Relaxed surfaces of Au (R-3m)

Miller indices refer to the conventional cell with roughly a = 5.7 Å, c = 56.0 Å. A slab's termination, or an adsorbate's site, needn't be the most stable one. Unless it was free, the lattice is the bulk crystal's, which may come from another functional.

A (0001) slab (Au58), relaxed in r2SCAN+rVV10:
58
Lattice="5.7305 0 0 0 9.9254 0 0 0 32.8204" pbc="T T F"
Au 0 0.058 7.111
Au 1.444 4.181 9.144
Au 4.286 4.181 9.144
Au 2.865 1.694 9.168
Au 0 1.773 9.178
Au 0 6.617 9.161
Au 2.865 6.599 9.158
Au 1.468 9.077 9.178
Au 4.263 9.077 9.178
Au 1.431 0.848 11.604
Au 4.299 0.848 11.604
Au 0 3.323 11.587
Au 2.865 3.33 11.605
Au 1.43 5.816 11.618
Au 4.3 5.816 11.618
Au 0 8.296 11.618
Au 2.865 8.305 11.57
Au 0 0.016 14.019
Au 2.865 0.012 14.01
Au 1.433 2.494 14.005
Au 4.298 2.494 14.005
Au 0 4.974 13.998
Au 2.865 4.978 13.998
Au 1.438 7.465 14.005
Au 4.292 7.465 14.005
Au 0 1.654 16.41
Au 2.865 1.654 16.41
Au 1.434 4.139 16.401
Au 4.296 4.139 16.401
Au 0 6.617 16.41
Au 2.865 6.617 16.41
Au 1.434 9.095 16.42
Au 4.296 9.095 16.42
Au 1.433 0.815 18.816
Au 4.298 0.815 18.816
Au 0 3.293 18.801
Au 2.865 3.296 18.811
Au 1.438 5.769 18.816
Au 4.292 5.769 18.816
Au 0 8.26 18.822
Au 2.865 8.256 18.822
Au 1.431 2.46 21.216
Au 4.299 2.46 21.216
Au 0 4.938 21.203
Au 2.865 4.929 21.25
Au 1.43 7.418 21.203
Au 4.3 7.418 21.203
Au 0 9.911 21.233
Au 2.865 9.904 21.215
Au 0 1.536 23.643
Au 1.468 4.157 23.642
Au 4.263 4.157 23.642
Au 2.865 1.614 23.652
Au 0 6.617 23.659
Au 2.865 6.635 23.662
Au 1.444 9.053 23.676
Au 4.286 9.053 23.676
Au 0 3.25 25.71

A (2 0 -2 11) slab (Au145), relaxed in r2SCAN+rVV10 with the first 58 atoms held:
145
Lattice="5.7305 0 0 -2.8652 41.4127 0 0 0 25.3883" pbc="T T F"
Au 0 9.808 10.611
Au 2.865 9.808 10.611
Au -1.433 30.514 10.611
Au 1.433 30.514 10.611
Au 1.434 7.288 10.922
Au 4.296 7.288 10.922
Au 0 27.996 10.925
Au 2.865 27.995 10.923
Au 0 4.775 11.238
Au 2.865 4.758 11.24
Au -1.428 25.478 11.23
Au 1.428 25.478 11.23
Au 2.865 22.929 11.518
Au 1.465 2.248 11.568
Au 4.265 2.248 11.568
Au 0 22.864 11.591
Au 0 0 11.726
Au 0 18.483 11.934
Au 2.865 18.549 11.86
Au -1.4 39.165 11.884
Au 1.4 39.165 11.884
Au 1.438 15.935 12.221
Au 4.293 15.935 12.221
Au 2.865 36.638 12.214
Au 0 36.655 12.212
Au 0 13.418 12.529
Au 2.865 13.417 12.527
Au -1.431 34.125 12.53
Au 1.431 34.125 12.53
Au 1.433 10.898 12.84
Au 4.298 10.898 12.84
Au 0 31.605 12.84
Au 2.865 31.605 12.84
Au 0 8.38 13.154
Au 2.865 8.379 13.152
Au -1.431 29.085 13.151
Au 1.431 29.085 13.151
Au 1.428 5.861 13.459
Au 4.303 5.861 13.459
Au 0 26.555 13.469
Au 2.865 26.572 13.467
Au 2.865 3.313 13.747
Au 0 3.247 13.82
Au -1.4 24.044 13.797
Au 1.4 24.044 13.797
Au 2.865 21.797 13.955
Au 1.4 19.549 14.113
Au 4.33 19.549 14.113
Au 0 40.346 14.089
Au 2.865 40.28 14.163
Au 0 17.039 14.441
Au 2.865 17.022 14.443
Au -1.428 37.732 14.45
Au 1.428 37.732 14.45
Au 1.431 14.509 14.759
Au 4.3 14.509 14.759
Au 0 35.214 14.756
Au 2.865 35.215 14.758
Au -0.011 39.08 7.332
Au -1.451 36.715 7.461
Au 1.439 36.718 7.462
Au 1.43 13.63 7.722
Au 4.292 13.631 7.723
Au -0.005 16.098 7.721
Au 2.859 16.112 7.728
Au -0.004 34.281 7.671
Au 2.861 34.306 7.669
Au -0.001 11.186 7.96
Au 2.863 11.188 7.954
Au -1.44 31.887 7.953
Au 1.435 31.887 7.954
Au 1.433 8.761 8.279
Au 4.295 8.762 8.279
Au -0.002 29.485 8.269
Au 2.862 29.48 8.262
Au -1.439 27.087 8.549
Au 1.435 27.086 8.549
Au -0.001 6.343 8.572
Au 2.865 6.336 8.577
Au 1.429 3.929 8.843
Au 4.298 3.928 8.843
Au -0.003 24.714 8.818
Au 2.862 24.689 8.847
Au 2.864 1.529 9.137
Au -0.002 1.542 9.171
Au -1.448 22.326 9.216
Au 1.44 22.318 9.218
Au -1.431 40.558 9.261
Au 1.422 40.555 9.261
Au 1.431 17.656 9.612
Au 4.289 17.654 9.611
Au 2.865 38.112 9.57
Au -0.018 20.107 9.782
Au -0.002 37.983 9.754
Au -1.448 35.48 10.009
Au 1.447 35.48 10.009
Au -0.001 14.769 10.089
Au 2.864 14.796 10.087
Au 1.435 12.269 10.289
Au 4.293 12.268 10.289
Au -0.001 32.991 10.292
Au 2.864 32.983 10.294
Au 0.001 12.037 15.08
Au 2.866 12.033 15.084
Au -1.434 32.737 15.088
Au 1.435 32.737 15.088
Au 0.001 30.244 15.324
Au 2.865 30.238 15.327
Au 1.429 9.554 15.388
Au 4.304 9.555 15.388
Au 0.001 7.008 15.602
Au 2.866 7.046 15.597
Au 0 25.241 15.944
Au 2.865 25.225 15.907
Au -1.434 27.676 15.862
Au 1.433 27.676 15.863
Au 2.879 1.827 16.003
Au 1.426 4.219 16.041
Au 4.316 4.221 16.042
Au 2.866 20.069 16.399
Au -1.445 41.027 16.432
Au 1.454 41.023 16.434
Au -0.001 20.006 16.48
Au 0.003 38.637 16.82
Au 2.868 38.656 16.793
Au 1.446 17.683 16.911
Au 4.284 17.682 16.911
Au -1.435 36.272 17.107
Au 1.438 36.272 17.107
Au 0 15.32 17.161
Au 2.865 15.312 17.173
Au 0.001 33.895 17.413
Au 2.866 33.899 17.426
Au 1.432 12.939 17.475
Au 4.3 12.94 17.474
Au 2.867 10.548 17.746
Au -1.434 31.527 17.745
Au 1.434 31.526 17.746
Au 0.002 10.549 17.751
Au -0.001 29.131 17.848
Au 2.865 29.125 17.855
Au 0.005 5.686 17.985
Au 2.872 5.692 17.975
Au 1.435 8.137 17.969
Au 4.303 8.138 17.968

A (1 0 -1 10) slab (Au87), relaxed in r2SCAN+rVV10:
87
Lattice="5.7305 0 0 0 24.8923 0 0 0 25.561" pbc="T T F"
Au 2.861 10.31 7.219
Au 5.729 10.307 7.224
Au 1.429 4.031 7.357
Au 1.432 8.028 7.942
Au 4.293 8.047 7.941
Au 2.884 1.841 8.13
Au 5.712 1.844 8.137
Au 2.865 14.481 8.099
Au 5.727 14.499 8.127
Au 1.43 12.156 8.793
Au 4.296 12.154 8.799
Au 2.881 5.837 8.859
Au 5.71 5.841 8.855
Au 1.433 24.503 8.996
Au 4.297 24.517 8.998
Au 0.02 18.518 9.126
Au 4.275 16.254 9.741
Au 1.452 16.233 9.761
Au 4.299 3.614 9.896
Au 2.87 22.318 9.887
Au 5.729 22.292 9.896
Au 2.864 9.817 9.982
Au 5.73 9.818 9.988
Au 1.43 3.579 10.067
Au 4.297 7.464 10.841
Au 0 13.738 10.836
Au 2.866 13.77 10.816
Au 1.437 20.13 10.838
Au 4.299 20.125 10.832
Au 1.431 7.484 10.879
Au 2.877 1.298 11.005
Au 5.72 1.276 10.998
Au 2.865 17.795 11.655
Au 1.438 11.476 11.805
Au 4.292 11.476 11.81
Au 5.728 17.749 11.778
Au 2.876 5.194 11.868
Au 5.72 5.193 11.865
Au 1.417 23.833 11.911
Au 4.315 23.826 11.917
Au 4.294 15.417 12.646
Au 1.439 15.42 12.652
Au 2.873 9.148 12.78
Au 5.722 9.148 12.78
Au 2.864 21.594 12.78
Au 1.439 2.876 12.909
Au 4.294 2.879 12.915
Au 4.315 19.363 13.644
Au 2.876 13.103 13.693
Au 5.72 13.103 13.696
Au 1.417 19.356 13.65
Au 5.728 0.547 13.783
Au 1.438 6.82 13.756
Au 4.292 6.82 13.751
Au 2.865 0.501 13.906
Au 2.877 16.998 14.555
Au 5.72 17.02 14.563
Au 2.866 4.526 14.744
Au 0 4.558 14.725
Au 1.431 10.812 14.682
Au 4.297 10.832 14.72
Au 1.437 23.059 14.723
Au 4.299 23.064 14.729
Au 1.43 14.718 15.494
Au 2.864 8.48 15.579
Au 5.73 8.478 15.573
Au 4.299 14.682 15.665
Au 2.87 20.87 15.674
Au 5.729 20.897 15.665
Au 4.275 2.042 15.82
Au 1.452 2.063 15.8
Au 0.02 24.67 16.435
Au 1.433 18.685 16.565
Au 4.297 18.672 16.563
Au 2.881 12.459 16.701
Au 5.71 12.456 16.706
Au 1.43 6.141 16.768
Au 4.296 6.142 16.762
Au 5.727 3.797 17.434
Au 2.884 16.455 17.431
Au 5.712 16.452 17.424
Au 2.865 3.815 17.462
Au 4.293 10.249 17.62
Au 1.432 10.269 17.619
Au 1.429 14.265 18.204
Au 2.861 7.986 18.342
Au 5.729 7.99 18.337

A (20-25) slab (Au145), relaxed in r2SCAN+rVV10 with the first 50 atoms held:
145
Lattice="5.7305 0 0 -2.8652 38.1092 0 0 0 26.0134" pbc="T T F"
Au 0 14.837 10.994
Au 2.865 14.853 10.996
Au -1.428 33.893 11.002
Au 1.428 33.893 11.002
Au 1.465 17.371 11.264
Au 4.265 17.371 11.264
Au 2.865 36.438 11.319
Au 0 36.519 11.263
Au 0 19.593 11.637
Au 0 2.667 12.011
Au 2.865 2.748 11.954
Au -1.465 21.815 12.009
Au 1.465 21.815 12.009
Au 1.428 5.293 12.271
Au 4.303 5.293 12.271
Au 0 24.35 12.28
Au 2.865 24.333 12.278
Au 0 7.813 12.563
Au 2.865 7.813 12.561
Au -1.434 26.867 12.56
Au 1.434 26.867 12.56
Au 1.433 10.335 12.848
Au 4.298 10.335 12.848
Au 0 29.39 12.848
Au 2.865 29.39 12.848
Au 0 12.858 13.134
Au 2.865 12.857 13.132
Au -1.434 31.912 13.135
Au 1.434 31.912 13.135
Au 1.438 15.377 13.424
Au 4.293 15.377 13.424
Au 0 34.43 13.416
Au 2.865 34.447 13.418
Au 0 17.922 13.741
Au 2.865 18.003 13.685
Au -1.465 36.964 13.687
Au 1.465 36.964 13.687
Au 2.865 1.077 14.059
Au 1.4 3.299 14.431
Au 4.33 3.299 14.431
Au 0 22.26 14.433
Au 2.865 22.342 14.377
Au 0 5.817 14.7
Au 2.865 5.834 14.702
Au -1.428 24.886 14.693
Au 1.428 24.886 14.693
Au 1.431 8.351 14.983
Au 4.3 8.351 14.983
Au 0 27.406 14.986
Au 2.865 27.406 14.984
Au 2.865 24.339 7.244
Au -0.001 2.382 7.332
Au 2.864 2.449 7.293
Au 1.419 4.805 7.287
Au 4.311 4.805 7.285
Au 0 24.333 7.253
Au -1.444 21.991 7.388
Au 1.445 21.99 7.388
Au -1.431 26.645 7.524
Au 1.43 26.644 7.524
Au 0 7.165 7.564
Au 2.866 7.154 7.571
Au 0 28.956 7.829
Au 2.864 28.951 7.838
Au 1.434 9.524 7.864
Au 4.296 9.524 7.863
Au -1.433 31.272 8.126
Au 1.43 31.274 8.125
Au 0 11.9 8.163
Au 2.865 11.9 8.157
Au 1.434 14.285 8.44
Au 4.296 14.285 8.442
Au 2.863 33.596 8.445
Au -0.004 33.598 8.455
Au 0 16.677 8.909
Au 2.863 16.682 8.889
Au -1.407 35.933 8.896
Au 1.397 35.926 8.895
Au 5.711 0.075 9.078
Au 0 21.356 9.614
Au 1.457 2.262 9.686
Au 4.272 2.279 9.685
Au 2.866 21.296 9.674
Au 2.864 4.824 9.832
Au 0 4.868 9.838
Au -1.433 23.96 9.811
Au 1.435 23.96 9.809
Au 1.435 7.335 10.109
Au 4.293 7.335 10.11
Au 0 26.426 10.092
Au 2.865 26.422 10.093
Au 0 9.829 10.402
Au 2.865 9.821 10.409
Au -1.433 28.896 10.393
Au 1.432 28.897 10.393
Au 1.436 12.332 10.689
Au 4.293 12.332 10.689
Au -0.001 31.384 10.685
Au 2.865 31.389 10.681
Au 0.001 10.877 15.281
Au 2.865 10.875 15.285
Au -1.431 29.894 15.297
Au 1.43 29.896 15.297
Au 1.43 13.395 15.583
Au 4.302 13.393 15.582
Au -0.002 32.372 15.585
Au 2.865 32.364 15.587
Au 2.866 15.895 15.847
Au 0.001 15.943 15.863
Au -1.437 34.831 15.877
Au 1.431 34.83 15.877
Au 1.408 18.595 15.962
Au 4.325 18.573 15.963
Au 2.863 37.386 16.016
Au -0.003 37.387 16.085
Au 2.891 20.756 16.699
Au 2.872 3.945 16.804
Au -1.399 23.049 16.82
Au 1.414 23.04 16.818
Au 0.008 3.987 16.862
Au 1.44 6.398 17.212
Au 4.297 6.398 17.21
Au 0.005 25.443 17.212
Au 2.868 25.46 17.218
Au 0.001 8.79 17.511
Au 2.866 8.798 17.504
Au -1.428 27.842 17.528
Au 1.429 27.842 17.527
Au -0.032 1.469 17.631
Au 1.429 11.179 17.806
Au 4.303 11.179 17.805
Au -0.001 30.224 17.848
Au 2.864 30.227 17.838
Au 2.866 13.539 18.117
Au 0 13.556 18.11
Au -1.43 32.599 18.137
Au 1.423 32.6 18.137
Au 0.002 18.251 18.335
Au 2.866 18.331 18.3
Au 1.451 15.904 18.395
Au 4.281 15.903 18.398
Au -0.007 34.988 18.406
Au 2.86 34.952 18.418
Au -1.438 37.37 18.451
Au 1.418 37.362 18.457

A (10-14) slab (Au87), relaxed in r2SCAN+rVV10 with the first 29 atoms held:
87
Lattice="5.7305 0 0 0 19.7423 0 0 0 26.1161" pbc="T T F"
Au 1.438 12.451 11.849
Au 4.293 12.451 11.849
Au 2.865 15.089 11.786
Au 1.428 2.302 11.942
Au 4.303 2.302 11.942
Au 0 4.838 11.923
Au 2.865 4.837 11.921
Au 1.433 7.376 11.896
Au 4.298 7.376 11.896
Au 0 9.915 11.87
Au 2.865 9.914 11.869
Au 0 15.015 11.852
Au 2.865 19.479 11.94
Au 0 19.406 12.006
Au 1.4 15.828 14.137
Au 4.33 15.828 14.137
Au 0 8.208 14.234
Au 2.865 8.208 14.234
Au 1.431 10.747 14.209
Au 4.3 10.747 14.209
Au 0 13.296 14.179
Au 2.865 13.279 14.179
Au 2.865 18.079 14.234
Au 1.4 0.588 14.33
Au 4.33 0.588 14.33
Au 0 3.119 14.288
Au 2.865 3.136 14.288
Au 1.431 5.669 14.258
Au 4.3 5.669 14.258
Au 1.432 5.835 7.047
Au 4.299 5.835 7.047
Au 0 8.233 7.045
Au 2.865 8.23 7.041
Au 1.422 1.074 7.052
Au 4.308 1.074 7.052
Au 0 3.449 7.052
Au 2.865 3.443 7.063
Au 1.432 10.638 7.069
Au 4.298 10.638 7.069
Au 0 13.065 7.317
Au 2.865 13.059 7.274
Au 0 18.435 7.406
Au 2.865 18.475 7.369
Au 0 16.407 9.378
Au 1.434 3.986 9.548
Au 4.296 3.986 9.548
Au 0 6.485 9.533
Au 2.865 6.481 9.535
Au 1.438 8.979 9.508
Au 4.292 8.979 9.508
Au 1.472 14.15 9.487
Au 4.258 14.15 9.487
Au 0 1.497 9.583
Au 2.865 1.468 9.582
Au 0 11.476 9.569
Au 2.865 11.512 9.562
Au 1.461 18.648 9.768
Au 4.269 18.648 9.768
Au 0 16.683 16.407
Au 1.427 14.061 16.536
Au 4.304 14.061 16.536
Au 2.865 16.614 16.499
Au 2.865 1.286 16.641
Au 0 1.388 16.577
Au 1.438 4.034 16.591
Au 4.292 4.034 16.591
Au 0 6.564 16.611
Au 2.865 6.559 16.611
Au 1.433 9.061 16.596
Au 4.297 9.061 16.596
Au 0 11.558 16.573
Au 2.865 11.561 16.573
Au 1.432 2.332 18.849
Au 4.298 2.332 18.849
Au 1.428 17.243 18.793
Au 4.303 17.243 18.793
Au 0 19.576 18.763
Au 2.865 14.795 18.926
Au 2.865 4.837 19.008
Au 0 4.884 19.008
Au 1.44 7.356 19.046
Au 4.291 7.356 19.046
Au 0 9.835 19.031
Au 2.865 9.84 19.041
Au 1.439 12.309 19.015
Au 4.292 12.309 19.015
Au 0 14.747 18.95

A (10-11) slab (Au87), relaxed in r2SCAN+rVV10 with the first 29 atoms held:
87
Lattice="5.7305 0 0 -2.8652 18.6738 0 0 0 28.448" pbc="T T F"
Au 2.865 1.842 12.099
Au 0 1.93 12.053
Au -1.431 11.581 12.064
Au 1.431 11.581 12.064
Au 1.438 4.412 12.697
Au 4.293 4.412 12.697
Au 2.865 14.041 12.669
Au 0 14.057 12.673
Au 0 6.873 13.312
Au 2.865 6.873 13.314
Au -1.4 16.519 13.266
Au 1.4 16.519 13.266
Au 0 0 13.923
Au -1.433 9.337 13.923
Au 1.433 9.337 13.923
Au 0 11.801 14.532
Au 2.865 11.801 14.534
Au 1.465 2.155 14.581
Au 4.265 2.155 14.581
Au -1.428 14.261 15.149
Au 1.428 14.261 15.149
Au 0 4.633 15.178
Au 2.865 4.616 15.173
Au 0 16.831 15.748
Au 1.434 7.093 15.782
Au 4.296 7.093 15.782
Au 2.865 16.744 15.793
Au 0 9.557 16.395
Au 2.865 9.557 16.395
Au -1.435 11.33 7.197
Au 1.436 11.328 7.198
Au 0 1.982 7.374
Au 2.867 1.964 7.369
Au 1.441 4.332 7.646
Au 4.291 4.333 7.646
Au 0.001 13.692 7.625
Au 2.865 13.692 7.654
Au 0 6.619 8.228
Au 2.867 6.628 8.217
Au -1.46 15.962 8.433
Au 1.463 15.963 8.431
Au 1.433 8.946 8.746
Au 4.299 8.948 8.742
Au 0.001 18.224 8.714
Au 0.001 11.292 9.624
Au 2.866 11.282 9.631
Au 1.412 1.622 9.745
Au 4.319 1.622 9.745
Au -0.001 4.185 10.204
Au 2.866 4.216 10.217
Au -1.433 13.778 10.225
Au 1.431 13.781 10.226
Au 1.43 6.658 10.785
Au 4.3 6.66 10.785
Au 0.001 16.48 10.857
Au 2.867 16.463 10.852
Au 0 9.071 11.413
Au 2.865 9.069 11.418
Au -0.001 2.202 17.001
Au 2.865 2.202 16.993
Au -1.436 12.056 17.054
Au 1.436 12.058 17.055
Au 1.432 4.883 17.615
Au 4.3 4.885 17.615
Au -0.001 14.466 17.66
Au 2.866 14.504 17.67
Au -1.452 17.072 18.099
Au 1.45 17.071 18.1
Au 0 7.324 18.281
Au 2.864 7.317 18.286
Au -1.433 9.777 18.832
Au 1.432 9.779 18.832
Au 2.863 0.475 19.138
Au 1.4 2.733 19.435
Au 4.328 2.733 19.434
Au -0.002 12.096 19.713
Au 2.864 12.1 19.691
Au 0 5.022 20.195
Au 2.864 5.024 20.209
Au -1.43 14.401 20.237
Au 1.427 14.402 20.237
Au -0.002 16.761 20.491
Au 2.864 16.762 20.472
Au 1.432 7.317 20.868
Au 4.298 7.317 20.866
Au 0 9.691 21.257
Au 2.865 9.697 21.26

A (2 0 -2 11) slab (Au145), relaxed in r2SCAN+rVV10 with the first 54 atoms held:
145
Lattice="5.7305 0 0 -2.8652 41.4127 0 0 0 25.2305" pbc="T T F"
Au 1.431 9.469 10.764
Au 4.3 9.469 10.764
Au 0 30.175 10.765
Au 2.865 30.176 10.767
Au 0 6.939 11.082
Au 2.865 6.956 11.08
Au -1.438 27.658 11.073
Au 1.438 27.658 11.073
Au 1.4 4.428 11.41
Au 4.33 4.428 11.41
Au 2.865 25.044 11.434
Au 0 25.11 11.36
Au 2.865 2.181 11.568
Au 0 20.73 11.702
Au -1.465 41.346 11.726
Au 1.465 41.346 11.726
Au 2.865 20.664 11.776
Au 1.428 18.116 12.063
Au 4.303 18.116 12.063
Au 0 38.818 12.056
Au 2.865 38.835 12.054
Au 0 15.597 12.369
Au 2.865 15.599 12.371
Au -1.434 36.305 12.372
Au 1.434 36.305 12.372
Au 1.433 13.079 12.682
Au 4.298 13.079 12.682
Au 0 33.785 12.682
Au 2.865 33.785 12.682
Au 0 10.559 12.994
Au 2.865 10.56 12.996
Au -1.434 31.265 12.993
Au 1.434 31.265 12.993
Au 1.438 8.042 13.302
Au 4.293 8.042 13.302
Au 2.865 28.735 13.311
Au 0 28.752 13.309
Au 0 5.494 13.589
Au -1.465 26.225 13.639
Au 1.465 26.225 13.639
Au 2.865 5.428 13.663
Au 0 23.977 13.797
Au 0 1.114 13.931
Au 2.865 1.048 14.005
Au -1.465 21.73 13.955
Au 1.465 21.73 13.955
Au 0 19.202 14.285
Au 2.865 19.219 14.283
Au -1.438 39.912 14.292
Au 1.438 39.912 14.292
Au 1.434 16.689 14.601
Au 4.296 16.689 14.601
Au 0 37.395 14.6
Au 2.865 37.394 14.598
Au 2.871 41.119 7.069
Au -1.4 38.865 7.424
Au 1.407 38.866 7.424
Au 2.868 36.422 7.539
Au 0.003 36.452 7.534
Au 1.428 15.844 7.569
Au 4.297 15.845 7.569
Au -0.004 18.317 7.587
Au 2.861 18.303 7.581
Au -0.002 13.419 7.774
Au 2.863 13.419 7.777
Au -1.422 34.032 7.772
Au 1.426 34.032 7.771
Au 1.431 11.015 8.052
Au 4.298 11.016 8.052
Au 0.001 31.633 8.062
Au 2.866 31.645 8.071
Au 0 8.624 8.383
Au 2.866 8.632 8.369
Au -1.43 29.258 8.389
Au 1.43 29.258 8.387
Au 1.445 6.248 8.631
Au 4.286 6.247 8.631
Au -0.002 26.87 8.684
Au 2.863 26.889 8.658
Au 0.001 3.905 9.045
Au 2.865 3.857 9.127
Au -1.421 24.504 9.058
Au 1.413 24.51 9.056
Au 1.425 19.86 9.453
Au 4.297 19.861 9.455
Au 0 40.246 9.537
Au 2.85 22.307 9.644
Au 2.865 40.245 9.584
Au 2.864 16.936 9.936
Au 0 16.962 9.933
Au -1.43 37.591 9.887
Au 1.431 37.592 9.887
Au 1.428 14.417 10.135
Au 4.301 14.418 10.134
Au 0.001 35.097 10.14
Au 2.866 35.1 10.135
Au -0.001 11.937 10.44
Au 2.865 11.941 10.439
Au -1.432 32.638 10.437
Au 1.433 32.637 10.438
Au 0.001 14.225 14.939
Au 2.866 14.226 14.938
Au -1.432 34.93 14.934
Au 1.431 34.929 14.935
Au 0 32.465 15.244
Au 2.865 32.467 15.239
Au 1.435 11.755 15.257
Au 4.298 11.754 15.258
Au 0.014 3.45 15.407
Au 0.002 9.215 15.444
Au 2.867 9.215 15.444
Au -1.433 29.974 15.459
Au 1.432 29.975 15.459
Au -0.001 27.233 15.823
Au 2.866 27.263 15.838
Au 1.448 5.725 16
Au 4.289 5.723 15.998
Au 0 21.419 16.306
Au 1.457 1.354 16.365
Au 4.28 1.359 16.364
Au 2.865 21.402 16.355
Au 0.002 40.441 16.78
Au 2.868 40.428 16.789
Au 1.428 19.098 16.871
Au 4.303 19.098 16.871
Au -1.428 38.088 17.054
Au 1.43 38.089 17.052
Au 0 16.766 17.16
Au 2.865 16.771 17.16
Au 0 35.743 17.372
Au 2.866 35.74 17.359
Au 1.435 14.444 17.486
Au 4.297 14.444 17.485
Au 0.003 7.426 17.596
Au 2.868 7.427 17.576
Au -1.432 33.38 17.648
Au 1.432 33.381 17.648
Au 0.001 12.124 17.797
Au 2.867 12.12 17.798
Au -1.427 28.58 17.837
Au 1.427 28.579 17.836
Au 1.434 9.779 17.921
Au 4.301 9.779 17.922
Au 0 31.003 17.876
Au 2.865 31.001 17.87

A (20-25) slab (Au145), relaxed in r2SCAN+rVV10 with the first 58 atoms held:
145
Lattice="5.7305 0 0 -2.8652 38.1092 0 0 0 27.7947" pbc="T T F"
Au 0 19.593 11.637
Au 0 2.667 12.011
Au 2.865 2.748 11.954
Au -1.465 21.815 12.009
Au 1.465 21.815 12.009
Au 1.428 5.293 12.271
Au 4.303 5.293 12.271
Au 0 24.35 12.28
Au 2.865 24.333 12.278
Au 0 7.813 12.563
Au 2.865 7.813 12.561
Au -1.434 26.867 12.56
Au 1.434 26.867 12.56
Au 1.433 10.335 12.848
Au 4.298 10.335 12.848
Au 0 29.39 12.848
Au 2.865 29.39 12.848
Au 0 12.858 13.134
Au 2.865 12.857 13.132
Au -1.434 31.912 13.135
Au 1.434 31.912 13.135
Au 1.438 15.377 13.424
Au 4.293 15.377 13.424
Au 0 34.43 13.416
Au 2.865 34.447 13.418
Au 0 17.922 13.741
Au 2.865 18.003 13.685
Au -1.465 36.964 13.687
Au 1.465 36.964 13.687
Au 2.865 1.077 14.059
Au 1.4 3.299 14.431
Au 4.33 3.299 14.431
Au 0 22.26 14.433
Au 2.865 22.342 14.377
Au 0 5.817 14.7
Au 2.865 5.834 14.702
Au -1.428 24.886 14.693
Au 1.428 24.886 14.693
Au 1.431 8.351 14.983
Au 4.3 8.351 14.983
Au 0 27.406 14.986
Au 2.865 27.406 14.984
Au 0 10.874 15.27
Au 2.865 10.874 15.27
Au -1.433 29.928 15.27
Au 1.433 29.928 15.27
Au 1.431 13.396 15.558
Au 4.3 13.396 15.558
Au 0 32.451 15.556
Au 2.865 32.45 15.555
Au 0 15.931 15.84
Au 2.865 15.914 15.838
Au -1.438 34.97 15.847
Au 1.438 34.97 15.847
Au 1.4 18.448 16.109
Au 4.33 18.448 16.109
Au 2.865 37.596 16.107
Au 0 37.515 16.163
Au 2.865 2.342 7.341
Au 1.421 4.698 7.263
Au 4.309 4.697 7.263
Au 0.001 2.3 7.362
Au 0 7.048 7.558
Au 2.865 7.038 7.569
Au 1.433 9.407 7.858
Au 4.297 9.407 7.859
Au 2.866 11.782 8.142
Au 0 11.783 8.151
Au 1.433 14.165 8.461
Au 4.297 14.165 8.462
Au 2.859 38.058 8.893
Au 0 16.539 8.997
Au 2.865 16.54 8.959
Au -1.385 35.8 9.074
Au 1.384 35.796 9.073
Au 2.867 21.822 9.598
Au 1.456 2.087 9.728
Au 4.273 2.093 9.727
Au 0.001 21.763 9.658
Au -1.422 24.191 9.717
Au 1.424 24.19 9.716
Au 0 4.744 9.836
Au 2.865 4.705 9.821
Au 0.001 26.55 10.034
Au 2.864 26.542 10.044
Au 1.435 7.231 10.102
Au 4.295 7.231 10.103
Au -1.434 28.926 10.334
Au 1.433 28.928 10.333
Au 0 9.723 10.397
Au 2.866 9.722 10.4
Au -0.002 31.319 10.629
Au 2.864 31.324 10.628
Au 1.438 12.211 10.68
Au 4.293 12.212 10.679
Au -1.435 33.741 10.922
Au 1.429 33.739 10.922
Au 0 14.687 11.04
Au 2.865 14.725 11.04
Au 1.474 17.356 11.28
Au 4.259 17.355 11.281
Au 2.864 36.529 11.33
Au 0.001 36.43 11.385
Au 2.867 20.711 16.661
Au 2.866 3.565 16.8
Au 0.002 3.735 16.75
Au -1.417 23.044 16.81
Au 1.411 23.041 16.807
Au 1.442 6.306 17.105
Au 4.289 6.303 17.105
Au -0.001 25.474 17.197
Au 2.863 25.502 17.206
Au -0.001 8.773 17.439
Au 2.866 8.773 17.432
Au -1.429 27.939 17.477
Au 1.427 27.941 17.475
Au 1.433 11.212 17.736
Au 4.298 11.214 17.735
Au 0 30.377 17.778
Au 2.867 30.375 17.77
Au 0.001 13.642 18.021
Au 2.865 13.637 18.021
Au -1.426 32.792 18.07
Au 1.428 32.792 18.072
Au 1.441 16.088 18.236
Au 4.289 16.088 18.237
Au 0.002 35.224 18.33
Au 2.866 35.182 18.355
Au 2.864 18.558 18.537
Au -1.422 37.635 18.538
Au 1.427 37.638 18.538
Au 0.009 1.825 18.645
Au 0 18.474 18.587
Au 1.443 4.221 19.131
Au 4.292 4.219 19.131
Au 2.867 6.618 19.631
Au 0 6.65 19.632
Au 1.439 9.034 19.985
Au 4.292 9.035 19.986
Au 0 11.424 20.29
Au 2.865 11.427 20.3
Au 1.434 13.813 20.584
Au 4.296 13.813 20.582
Au 0 16.237 20.619
Au 2.865 16.26 20.612
